Relaxed surfaces of B7N7Ge6As6 (P-6)

Miller indices refer to the conventional cell with roughly a = 6.6 Å, c = 12.0 Å. A slab's termination, or an adsorbate's site, needn't be the most stable one. Unless it was free, the lattice is the bulk crystal's, which may come from another functional.

A (0001) slab (6 As, 7 B, 6 Ge and 7 N atoms), relaxed in r2SCAN with the first 6 atoms held:
26
Lattice="6.5924 0 0 -3.2962 5.7092 0 0 0 22.3304" pbc="T T F"
Ge 0 0 10.522
Ge 3.296 1.903 10.523
Ge 0 3.806 10.522
As -1.098 1.903 11.634
As 2.197 3.807 11.634
As -1.1 5.709 11.634
As 2.198 0 6.952
As -1.099 1.903 6.952
As 2.197 3.806 6.952
Ge 0 0 8.062
Ge 3.296 1.903 8.063
Ge 0 3.806 8.062
B 0 0 15.349
N 0 3.806 15.346
N 2.826 0.544 15.369
B 4.238 0.816 15.363
N 0.471 1.359 15.352
B 1.884 1.631 15.363
N 4.709 2.175 15.369
B -0.471 2.447 15.352
N 2.354 2.99 15.369
B 3.767 3.262 15.363
B 1.413 4.078 15.352
N -2.354 4.622 15.352
B -0.942 4.894 15.352
N 1.884 5.437 15.352
